Relaxed structures: P-62m Pd2Si(10-10) on Fd-3m C(110)

3 cells of Pd2Si(10-10) on 8 of C(110), with [0001] along [001]; the film is strained by +3.8% and +1.9% in the plane and −3.5% along its normal. The learned potential PET-MAD placed the film on the substrate, for up to three pairs of terminations. DFT then relaxed up to 6 Å on each side of the interface, with the rest of the substrate held and the rest of the film rigid, and the same atoms of each slab alone.

The interface (176 C, 16 H, 54 Pd and 27 Si atoms), relaxed in r2SCAN+rVV10:
273
Lattice="0 3.5588 0 -20.1317 0 0 0 0 43.2" pbc="T T F"
H -17.616 1.197 6.845
H -15.1 1.197 6.845
H -12.584 1.197 6.845
H -10.067 1.197 6.845
H -7.551 1.197 6.845
H -5.034 1.197 6.845
H -2.518 1.197 6.845
H -0.001 1.197 6.845
H -18.874 3.25 6.846
H -16.358 3.25 6.846
H -13.841 3.25 6.846
H -11.325 3.25 6.846
H -8.808 3.25 6.846
H -6.292 3.25 6.846
H -3.775 3.25 6.846
H -1.259 3.25 6.846
C -17.616 1.797 7.757
C -15.099 1.797 7.757
C -12.583 1.797 7.757
C -10.066 1.797 7.757
C -7.55 1.797 7.757
C -5.033 1.797 7.757
C -2.517 1.797 7.757
C 0 1.797 7.757
C -18.873 2.65 7.757
C -16.357 2.65 7.757
C -13.841 2.65 7.757
C -11.324 2.65 7.757
C -8.808 2.65 7.757
C -6.291 2.65 7.757
C -3.775 2.65 7.757
C -1.258 2.65 7.757
C -18.874 0.003 8.985
C -16.358 0.003 8.985
C -13.841 0.003 8.985
C -11.325 0.003 8.985
C -8.808 0.003 8.985
C -6.292 0.003 8.985
C -3.775 0.003 8.985
C -1.259 0.003 8.985
C -17.616 0.886 8.985
C -15.099 0.886 8.985
C -12.583 0.886 8.985
C -10.066 0.886 8.985
C -7.55 0.886 8.985
C -5.033 0.886 8.985
C -2.517 0.886 8.985
C 0 0.886 8.985
C -17.615 1.778 10.241
C -15.099 1.778 10.241
C -12.582 1.778 10.241
C -10.066 1.778 10.241
C -7.549 1.778 10.241
C -5.033 1.778 10.241
C -2.516 1.778 10.241
C 0 1.778 10.241
C -18.874 2.669 10.241
C -16.357 2.669 10.241
C -13.841 2.669 10.241
C -11.325 2.669 10.241
C -8.808 2.669 10.241
C -6.292 2.669 10.241
C -3.775 2.669 10.241
C -1.259 2.669 10.241
C -18.873 0 11.496
C -16.357 0 11.496
C -13.841 0 11.496
C -11.324 0 11.496
C -8.808 0 11.496
C -6.291 0 11.496
C -3.775 0 11.496
C -1.258 0 11.496
C -17.615 0.89 11.496
C -15.099 0.89 11.496
C -12.582 0.89 11.496
C -10.066 0.89 11.496
C -7.549 0.89 11.496
C -5.033 0.89 11.496
C -2.517 0.89 11.496
C 0 0.89 11.496
C -17.615 1.779 12.754
C -15.099 1.779 12.754
C -12.582 1.779 12.754
C -10.066 1.779 12.754
C -7.549 1.779 12.754
C -5.033 1.779 12.754
C -2.517 1.779 12.754
C 0 1.779 12.754
C -18.873 2.669 12.754
C -16.357 2.669 12.754
C -13.841 2.669 12.754
C -11.324 2.669 12.754
C -8.808 2.669 12.754
C -6.291 2.669 12.754
C -3.775 2.669 12.754
C -1.258 2.669 12.754
C -18.873 0 14.012
C -16.357 0 14.012
C -13.841 0 14.012
C -11.324 0 14.012
C -8.808 0 14.012
C -6.291 0 14.012
C -3.775 0 14.012
C -1.258 0 14.012
C -17.615 0.89 14.012
C -15.099 0.89 14.012
C -12.582 0.89 14.012
C -10.066 0.89 14.012
C -7.549 0.89 14.012
C -5.033 0.89 14.012
C -2.517 0.89 14.012
C 0 0.89 14.012
C -17.615 1.779 15.27
C -15.099 1.779 15.27
C -12.582 1.779 15.27
C -10.066 1.779 15.27
C -7.549 1.779 15.27
C -5.033 1.779 15.27
C -2.517 1.779 15.27
C 0 1.779 15.27
C -18.873 2.669 15.27
C -16.357 2.669 15.27
C -13.841 2.669 15.27
C -11.324 2.669 15.27
C -8.808 2.669 15.27
C -6.291 2.669 15.27
C -3.775 2.669 15.27
C -1.258 2.669 15.27
C -18.873 0 16.528
C -16.357 0 16.528
C -13.841 0 16.528
C -11.324 0 16.528
C -8.808 0 16.528
C -6.291 0 16.528
C -3.775 0 16.528
C -1.258 0 16.528
C -17.615 0.89 16.528
C -15.099 0.89 16.528
C -12.582 0.89 16.528
C -10.066 0.89 16.528
C -7.549 0.89 16.528
C -5.033 0.89 16.528
C -2.517 0.89 16.528
C 0 0.89 16.528
C -17.615 1.789 17.776
C -15.095 1.8 17.801
C -12.584 1.782 17.781
C -10.066 1.782 17.779
C -7.552 1.793 17.804
C -5.033 1.785 17.777
C -2.511 1.763 17.794
C -0.004 1.761 17.788
C -1.257 2.642 17.806
C -18.873 2.659 17.779
C -16.352 2.686 17.786
C -13.844 2.679 17.794
C -11.327 2.662 17.775
C -8.804 2.672 17.795
C -6.294 2.678 17.787
C -3.775 2.66 17.776
C -16.363 0.045 19.033
C -6.286 0.044 19.042
C -20.121 0.826 19.05
C -17.613 0.911 19.028
C -12.572 0.879 19.032
C -10.079 0.888 19.023
C -5.027 0.899 19.031
C -18.859 3.544 19.033
C -3.78 3.538 19.025
C -11.325 3.551 19.027
C -13.836 0.046 19.069
C -8.82 0.022 19.072
C -2.518 0.833 19.052
C -15.103 0.919 19.097
C -7.556 0.899 19.099
C -1.255 3.516 19.107
C -13.819 2.634 20.243
C -20.091 1.741 20.255
C -10.082 1.75 20.281
C -2.565 1.71 20.309
C -17.576 1.817 20.285
C -12.582 1.788 20.252
C -5.047 1.813 20.266
C -15.107 1.939 20.316
C -7.543 1.915 20.298
C -1.248 2.477 20.321
C -18.875 2.625 20.268
C -11.328 2.636 20.271
C -8.854 2.645 20.308
C -3.764 2.643 20.275
C -6.267 2.693 20.253
C -16.392 2.761 20.292
Si -10.113 0.436 21.721
Si -3.495 0.366 21.701
Si -17.031 0.54 21.68
Pd -12.576 0.288 21.793
Pd -5.927 0.554 21.841
Pd -19.527 0.356 21.866
Pd -14.809 1.894 22.488
Pd -8.128 2.272 22.492
Pd -1.551 2.332 22.528
Pd -18.784 2.146 23.73
Pd -12.07 2.098 23.74
Pd -5.419 2.28 23.764
Si -13.897 0.24 23.916
Pd -16.481 0.308 24.037
Si -0.536 0.421 23.976
Si -7.207 0.506 23.957
Pd -9.722 0.414 24.084
Pd -3.089 0.486 24.091
Pd -14.7 2.136 25.616
Si -17.276 2.151 25.616
Si -10.574 2.171 25.64
Si -3.883 2.217 25.641
Pd -7.985 2.205 25.702
Pd -1.29 2.183 25.654
Pd -19.069 0.379 25.777
Pd -12.357 0.358 25.78
Pd -5.643 0.454 25.795
Pd -16.419 0.399 27.096
Pd -9.708 0.399 27.096
Pd -2.997 0.399 27.096
Si -13.992 0.399 27.449
Si -7.282 0.399 27.449
Si -0.571 0.399 27.449
Pd -18.556 2.18 27.831
Pd -11.846 2.18 27.831
Pd -5.135 2.18 27.831
Pd -15.203 2.18 28.908
Pd -8.492 2.18 28.908
Pd -1.781 2.18 28.908
Si -17.347 0.398 29.292
Si -10.637 0.398 29.292
Si -3.926 0.398 29.292
Pd -19.775 0.399 29.641
Pd -13.064 0.399 29.641
Pd -6.354 0.399 29.641
Pd -15.732 0.393 31.071
Pd -9.022 0.393 31.071
Pd -2.311 0.393 31.071
Pd -18.007 2.166 31.069
Si -13.965 2.177 31.07
Pd -11.296 2.166 31.069
Si -7.255 2.177 31.07
Pd -4.586 2.166 31.069
Si -0.544 2.177 31.07
Pd -19.791 0.395 32.506
Pd -13.08 0.395 32.506
Pd -6.37 0.395 32.506
Si -17.306 0.399 32.838
Si -10.595 0.399 32.838
Si -3.885 0.399 32.838
Pd -15.25 2.173 33.199
Pd -8.54 2.173 33.199
Pd -1.829 2.173 33.199
Pd -18.412 2.175 34.177
Pd -11.701 2.175 34.177
Pd -4.991 2.175 34.177
Si -13.927 0.402 34.706
Si -7.216 0.402 34.706
Si -0.505 0.402 34.706
Pd -16.372 0.396 35.1
Pd -9.661 0.396 35.1
Pd -2.951 0.396 35.1
Pd -14.52 2.179 36.148
Pd -7.809 2.179 36.148
Pd -1.099 2.179 36.148
Pd -18.917 0.399 36.387
Pd -12.206 0.399 36.387
Pd -5.496 0.399 36.387
Si -17.283 2.176 36.4
Si -10.572 2.176 36.4
Si -3.861 2.176 36.4

The strained slab of P-62m Pd2Si(10-10) alone (54 Pd and 27 Si atoms), relaxed in r2SCAN+rVV10:
81
Lattice="0 3.5588 0 -20.1317 0 0 0 0 28" pbc="T T F"
Pd -19.285 0.446 6.646
Pd -13.09 0.442 6.747
Pd -4.92 0.446 6.749
Si -16.995 0.443 7.053
Si -10.755 0.446 7.139
Si -3.468 2.226 7.185
Pd -15.341 2.221 7.255
Pd -1.134 2.226 7.516
Pd -8.01 2.226 7.577
Pd -18.228 2.226 8.483
Pd -11.737 2.224 8.519
Pd -5.339 2.226 8.723
Si -6.993 0.447 8.757
Si -0.214 0.446 8.811
Si -13.767 0.462 8.905
Pd -2.803 0.446 9.022
Pd -9.52 0.446 9.153
Pd -16.127 0.446 9.284
Pd -18.854 0.447 10.649
Si -10.346 2.226 10.635
Si -3.643 2.226 10.624
Pd -1.02 2.226 10.617
Pd -12.118 0.447 10.662
Pd -5.399 0.447 10.729
Si -17.078 2.225 10.662
Pd -14.389 2.227 10.69
Pd -7.696 2.227 10.667
Pd -16.169 0.446 12.069
Pd -9.459 0.446 12.069
Pd -2.748 0.446 12.069
Si -13.743 0.447 12.421
Si -7.032 0.447 12.421
Si -0.322 0.447 12.421
Pd -18.307 2.227 12.803
Pd -11.596 2.227 12.803
Pd -4.886 2.227 12.803
Pd -14.953 2.228 13.88
Pd -8.242 2.228 13.88
Pd -1.532 2.228 13.88
Si -17.098 0.445 14.264
Si -10.387 0.445 14.264
Si -3.677 0.445 14.264
Pd -19.525 0.447 14.613
Pd -12.815 0.447 14.613
Pd -6.104 0.447 14.613
Pd -15.483 0.441 16.043
Pd -8.772 0.441 16.043
Pd -2.062 0.441 16.043
Pd -17.757 2.214 16.041
Si -13.716 2.225 16.042
Pd -11.047 2.214 16.041
Si -7.005 2.225 16.042
Pd -4.336 2.214 16.041
Si -0.295 2.225 16.042
Pd -19.541 0.443 17.479
Pd -12.831 0.443 17.479
Pd -6.12 0.443 17.479
Si -17.056 0.447 17.81
Si -10.346 0.447 17.81
Si -3.635 0.447 17.81
Pd -15.001 2.221 18.171
Pd -8.29 2.221 18.171
Pd -1.58 2.221 18.171
Pd -18.162 2.223 19.15
Pd -11.452 2.223 19.15
Pd -4.741 2.223 19.15
Si -13.677 0.45 19.678
Si -6.967 0.45 19.678
Si -0.256 0.45 19.678
Pd -16.122 0.444 20.073
Pd -9.412 0.444 20.073
Pd -2.701 0.444 20.073
Pd -14.271 2.227 21.12
Pd -7.56 2.227 21.12
Pd -0.85 2.227 21.12
Pd -18.667 0.446 21.36
Pd -11.957 0.446 21.36
Pd -5.246 0.446 21.36
Si -17.033 2.224 21.372
Si -10.323 2.224 21.372
Si -3.612 2.224 21.372

The strained slab of P-62m Pd2Si(10-10) alone (54 Pd and 27 Si atoms), relaxed in r2SCAN+rVV10:
81
Lattice="0 3.5588 0 -20.1317 0 0 0 0 28" pbc="T T F"
Pd -15.763 0.349 6.692
Pd -9.053 0.349 6.692
Pd -2.34 0.349 6.694
Si -17.352 2.128 6.96
Si -10.641 2.128 6.96
Si -3.929 2.128 6.961
Pd -19.773 2.128 7.162
Pd -13.062 2.128 7.162
Pd -6.349 2.128 7.162
Si -13.967 0.349 8.518
Si -7.256 0.348 8.517
Si -0.545 0.348 8.519
Pd -18.023 0.348 8.634
Pd -11.313 0.348 8.635
Pd -4.602 0.348 8.635
Pd -15.674 2.128 8.759
Pd -8.963 2.128 8.76
Pd -2.253 2.128 8.762
Pd -19.733 2.128 10.009
Pd -13.024 2.128 10.009
Pd -6.314 2.128 10.008
Si -17.344 2.129 10.428
Si -10.634 2.128 10.428
Si -3.925 2.128 10.429
Pd -15.027 0.348 10.855
Pd -8.316 0.348 10.855
Pd -1.602 0.348 10.857
Pd -18.498 0.349 11.841
Pd -11.788 0.349 11.841
Pd -5.077 0.349 11.841
Si -13.933 2.126 12.225
Si -7.222 2.126 12.225
Si -0.511 2.126 12.225
Pd -16.36 2.128 12.574
Pd -9.649 2.128 12.574
Pd -2.939 2.128 12.574
Si -17.261 0.347 14.003
Pd -14.592 0.336 14.001
Si -10.551 0.347 14.003
Pd -7.882 0.336 14.001
Si -3.84 0.347 14.003
Pd -1.171 0.336 14.001
Pd -19.028 2.122 14.004
Pd -12.318 2.122 14.004
Pd -5.607 2.122 14.004
Pd -16.359 2.127 15.431
Pd -9.649 2.127 15.431
Pd -2.938 2.127 15.431
Si -13.933 2.127 15.783
Si -7.223 2.127 15.783
Si -0.512 2.127 15.783
Pd -18.497 0.349 16.166
Pd -11.786 0.349 16.166
Pd -5.076 0.349 16.166
Pd -15.055 0.347 17.148
Pd -8.345 0.347 17.148
Pd -1.634 0.347 17.148
Si -17.34 2.133 17.586
Si -10.629 2.133 17.586
Si -3.919 2.133 17.586
Pd -19.737 2.128 17.977
Pd -13.026 2.128 17.977
Pd -6.316 2.128 17.977
Pd -15.644 2.127 19.236
Pd -8.933 2.127 19.236
Pd -2.223 2.127 19.236
Pd -18.037 0.35 19.376
Pd -11.326 0.35 19.376
Pd -4.616 0.35 19.376
Si -13.942 0.349 19.475
Si -7.232 0.349 19.475
Si -0.521 0.349 19.475
Pd -19.783 2.13 20.847
Pd -13.072 2.13 20.847
Pd -6.362 2.13 20.847
Si -17.34 2.129 21.04
Si -10.629 2.129 21.04
Si -3.918 2.129 21.04
Pd -15.751 0.347 21.296
Pd -9.04 0.347 21.296
Pd -2.33 0.347 21.296

The strained slab of P-62m Pd2Si(10-10) alone (54 Pd and 27 Si atoms), relaxed in r2SCAN+rVV10:
81
Lattice="0 3.5588 0 -20.1317 0 0 0 0 28" pbc="T T F"
Si -19.062 0.364 6.71
Si -12.351 0.364 6.71
Si -5.641 0.364 6.71
Pd -14.014 2.144 6.663
Pd -7.304 2.144 6.664
Pd -0.593 2.144 6.664
Pd -16.387 0.364 6.913
Pd -9.677 0.364 6.913
Pd -2.967 0.364 6.913
Pd -18.202 2.144 7.997
Pd -11.492 2.143 7.997
Pd -4.781 2.144 7.997
Si -15.742 2.144 8.342
Si -9.031 2.143 8.342
Si -2.321 2.144 8.342
Pd -13.498 0.364 8.899
Pd -6.787 0.364 8.899
Pd -0.076 0.364 8.899
Pd -17.012 0.364 9.854
Pd -10.302 0.364 9.854
Pd -3.592 0.364 9.854
Si -19.133 2.143 10.248
Si -12.423 2.142 10.248
Si -5.712 2.143 10.248
Pd -14.894 2.143 10.559
Pd -8.183 2.143 10.559
Pd -1.473 2.143 10.559
Pd -19.816 0.357 12.004
Si -15.774 0.368 12.005
Pd -13.105 0.357 12.004
Si -9.064 0.368 12.005
Pd -6.395 0.357 12.004
Si -2.353 0.368 12.005
Pd -17.541 2.143 12.006
Pd -10.831 2.143 12.006
Pd -4.12 2.143 12.006
Pd -14.872 2.148 13.433
Pd -8.162 2.148 13.433
Pd -1.451 2.148 13.433
Si -19.157 2.148 13.786
Si -12.446 2.148 13.786
Si -5.736 2.148 13.786
Pd -17.01 0.37 14.168
Pd -10.3 0.37 14.168
Pd -3.589 0.37 14.168
Pd -13.656 0.37 15.245
Pd -6.946 0.37 15.245
Pd -0.235 0.37 15.245
Si -15.801 2.147 15.629
Si -9.091 2.147 15.629
Si -2.38 2.147 15.629
Pd -18.229 2.149 15.978
Pd -11.518 2.149 15.978
Pd -4.807 2.149 15.978
Pd -16.427 0.368 17.346
Pd -9.717 0.368 17.346
Pd -3.006 0.368 17.346
Si -19.138 0.37 17.377
Si -12.427 0.37 17.377
Si -5.717 0.37 17.377
Pd -14.197 2.15 17.444
Pd -7.487 2.15 17.444
Pd -0.776 2.15 17.444
Pd -18.175 2.148 18.759
Pd -11.465 2.148 18.759
Pd -4.754 2.148 18.759
Si -15.777 2.155 19.264
Si -9.067 2.155 19.264
Si -2.356 2.155 19.264
Pd -13.519 0.371 19.601
Pd -6.808 0.371 19.601
Pd -0.098 0.371 19.601
Pd -16.992 0.367 20.554
Pd -10.282 0.367 20.554
Pd -3.571 0.367 20.554
Si -19.105 2.156 20.933
Si -12.394 2.156 20.933
Si -5.684 2.156 20.933
Pd -14.773 2.149 21.323
Pd -8.062 2.149 21.323
Pd -1.351 2.149 21.323
